Relaxed structures: P63mc CdSe(10-10) on Fm-3m GeTe(100)

3 cells of CdSe(10-10) on 5 of GeTe(100), with [1-210] along [011]; the film is strained by −0.6% and −2.9% in the plane and +1.9% along its normal. The learned potential PET-MAD placed the film on the substrate, for up to three pairs of terminations. DFT then relaxed up to 6 Å on each side of the interface, with the rest of the substrate held and the rest of the film rigid, and the same atoms of each slab alone.

The interface (36 Cd, 40 Ge, 36 Se and 40 Te atoms), relaxed in r2SCAN+rVV10:
152
Lattice="4.2036 0 0 0 21.0178 0 0 0 57.6" pbc="T T F"
Te 0.001 4.084 6.697
Te 0.001 8.287 6.697
Te 0.001 12.491 6.697
Te 0.001 16.695 6.697
Te 0.001 20.898 6.697
Ge 2.103 2.268 6.869
Ge 2.103 6.472 6.869
Ge 2.103 10.676 6.869
Ge 2.103 14.879 6.869
Ge 2.103 19.083 6.869
Ge 4.2 0.091 9.532
Ge 4.2 4.295 9.532
Ge 4.2 8.499 9.532
Ge 4.2 12.702 9.532
Ge 4.2 16.906 9.532
Te 2.103 2.001 9.651
Te 2.103 6.205 9.651
Te 2.103 10.408 9.651
Te 2.103 14.612 9.651
Te 2.103 18.815 9.651
Te 0 0 12.674
Ge 2.102 2.102 12.674
Te 0 4.204 12.674
Ge 2.102 6.305 12.674
Te 0 8.407 12.674
Ge 2.102 10.509 12.674
Te 0 12.611 12.674
Ge 2.102 14.713 12.674
Te 0 16.814 12.674
Ge 2.102 18.916 12.674
Ge 0 0 15.646
Te 2.102 2.102 15.646
Ge 0 4.204 15.646
Te 2.102 6.305 15.646
Ge 0 8.407 15.646
Te 2.102 10.509 15.646
Ge 0 12.611 15.646
Te 2.102 14.713 15.646
Ge 0 16.814 15.646
Te 2.102 18.916 15.646
Te 0 0 18.619
Ge 2.102 2.102 18.619
Te 0 4.204 18.619
Ge 2.102 6.305 18.619
Te 0 8.407 18.619
Ge 2.102 10.509 18.619
Te 0 12.611 18.619
Ge 2.102 14.713 18.619
Te 0 16.814 18.619
Ge 2.102 18.916 18.619
Ge 0 0 21.591
Te 2.102 2.102 21.591
Ge 0 4.204 21.591
Te 2.102 6.305 21.591
Ge 0 8.407 21.591
Te 2.102 10.509 21.591
Ge 0 12.611 21.591
Te 2.102 14.713 21.591
Ge 0 16.814 21.591
Te 2.102 18.916 21.591
Te 0.006 4.183 24.518
Te 0.004 12.585 24.523
Te 0.004 0.001 24.554
Ge 2.103 6.086 24.633
Ge 2.102 14.5 24.574
Te 0.005 16.82 24.642
Ge 2.099 18.917 24.626
Ge 2.097 1.932 24.68
Te 0.006 8.395 24.661
Ge 2.104 10.372 24.662
Ge 0 8.03 27.434
Ge 0.002 16.338 27.387
Te 2.105 6.235 27.485
Te 2.107 10.392 27.458
Te 2.106 14.526 27.469
Te 2.109 18.817 27.515
Te 2.104 2.087 27.586
Ge 0.002 4.01 27.571
Ge 0.004 12.222 27.629
Ge 0.008 20.184 28.623
Cd 0.055 1.65 30.106
Cd 0.015 8.972 30.134
Se 0.01 4.316 30.238
Se 0.01 11.627 30.247
Cd 0.022 16.027 30.17
Se 0.014 18.648 30.603
Cd 2.112 5.334 31.408
Se 2.116 8.006 31.446
Se 2.123 15.108 31.485
Se 2.152 1.096 31.643
Cd 2.112 12.447 31.568
Cd 2.115 19.552 31.892
Se 2.117 4.643 33.997
Cd 2.119 8.876 33.984
Se 2.118 11.545 34.04
Cd 2.119 15.831 34.014
Cd 2.118 2.027 34.117
Se 2.118 18.459 34.22
Se 0.017 1.069 35.388
Cd 0.016 5.438 35.365
Se 0.017 8.075 35.388
Cd 0.016 12.444 35.365
Se 0.017 15.081 35.388
Cd 0.016 19.45 35.365
Cd 0.017 1.934 37.884
Se 0.017 4.571 37.86
Cd 0.017 8.94 37.884
Se 0.017 11.577 37.86
Cd 0.017 15.946 37.884
Se 0.017 18.583 37.86
Se 2.119 1.069 39.21
Cd 2.118 5.438 39.187
Se 2.119 8.075 39.21
Cd 2.118 12.444 39.187
Se 2.119 15.081 39.21
Cd 2.118 19.45 39.187
Cd 2.119 1.934 41.706
Se 2.119 4.571 41.682
Cd 2.119 8.94 41.706
Se 2.119 11.577 41.682
Cd 2.119 15.946 41.706
Se 2.119 18.583 41.682
Se 0.017 1.069 43.032
Cd 0.016 5.438 43.008
Se 0.017 8.075 43.032
Cd 0.016 12.444 43.008
Se 0.017 15.081 43.032
Cd 0.016 19.45 43.008
Cd 0.017 1.934 45.527
Se 0.017 4.571 45.503
Cd 0.017 8.94 45.527
Se 0.017 11.577 45.503
Cd 0.017 15.946 45.527
Se 0.017 18.583 45.503
Cd 2.12 5.496 46.764
Cd 2.12 12.502 46.764
Cd 2.12 19.508 46.764
Se 2.119 1.123 46.895
Se 2.119 8.129 46.895
Se 2.119 15.135 46.895
Se 2.12 4.632 49.27
Se 2.12 11.638 49.27
Se 2.12 18.644 49.27
Cd 2.123 1.933 49.456
Cd 2.123 8.939 49.456
Cd 2.123 15.945 49.456
Cd 0.018 5.97 49.985
Cd 0.018 12.976 49.985
Cd 0.018 19.982 49.985
Se 0.021 1.31 50.882
Se 0.021 8.315 50.882
Se 0.021 15.322 50.882

The strained slab of P63mc CdSe(10-10) alone (36 Cd and 36 Se atoms), relaxed in r2SCAN+rVV10:
72
Lattice="4.2036 0 0 0 21.0178 0 0 0 34.56" pbc="T T F"
Se 0.022 4.804 6.846
Se 0.024 11.809 6.845
Se 0.023 18.815 6.846
Cd 0.021 2.457 7.741
Cd 0.021 9.462 7.743
Cd 0.021 16.468 7.742
Cd 2.125 5.426 8.271
Cd 2.126 12.431 8.27
Cd 2.125 19.438 8.27
Se 2.123 1.119 8.457
Se 2.123 8.124 8.458
Se 2.123 15.129 8.458
Se 2.121 4.616 10.831
Se 2.121 11.621 10.831
Se 2.12 18.628 10.831
Cd 2.123 1.984 10.962
Cd 2.123 8.99 10.962
Cd 2.123 15.996 10.962
Se 0.02 1.058 12.222
Cd 0.019 5.428 12.199
Se 0.02 8.064 12.222
Cd 0.019 12.433 12.199
Se 0.02 15.07 12.222
Cd 0.019 19.439 12.199
Cd 0.02 1.923 14.717
Se 0.02 4.561 14.693
Cd 0.02 8.929 14.717
Se 0.02 11.567 14.693
Cd 0.02 15.935 14.717
Se 0.02 18.573 14.693
Se 2.122 1.058 16.043
Cd 2.121 5.428 16.02
Se 2.122 8.064 16.043
Cd 2.121 12.433 16.02
Se 2.122 15.07 16.043
Cd 2.121 19.439 16.02
Cd 2.122 1.923 18.539
Se 2.122 4.561 18.515
Cd 2.122 8.929 18.539
Se 2.122 11.567 18.515
Cd 2.122 15.935 18.539
Se 2.122 18.573 18.515
Cd 0.019 5.428 19.842
Cd 0.019 12.433 19.842
Cd 0.019 19.439 19.842
Se 0.02 1.058 19.865
Se 0.02 8.064 19.865
Se 0.02 15.07 19.865
Se 0.02 4.561 22.337
Se 0.02 11.567 22.337
Se 0.02 18.573 22.337
Cd 0.02 1.923 22.361
Cd 0.02 8.929 22.361
Cd 0.02 15.935 22.361
Cd 2.123 5.485 23.597
Cd 2.123 12.491 23.597
Cd 2.123 19.497 23.597
Se 2.122 1.113 23.728
Se 2.122 8.119 23.728
Se 2.122 15.124 23.728
Se 2.123 4.621 26.104
Se 2.123 11.627 26.104
Se 2.123 18.633 26.104
Cd 2.126 1.922 26.289
Cd 2.126 8.928 26.289
Cd 2.126 15.934 26.289
Cd 0.021 5.959 26.818
Cd 0.021 12.965 26.818
Cd 0.021 19.971 26.818
Se 0.023 1.299 27.715
Se 0.023 8.305 27.715
Se 0.023 15.311 27.715
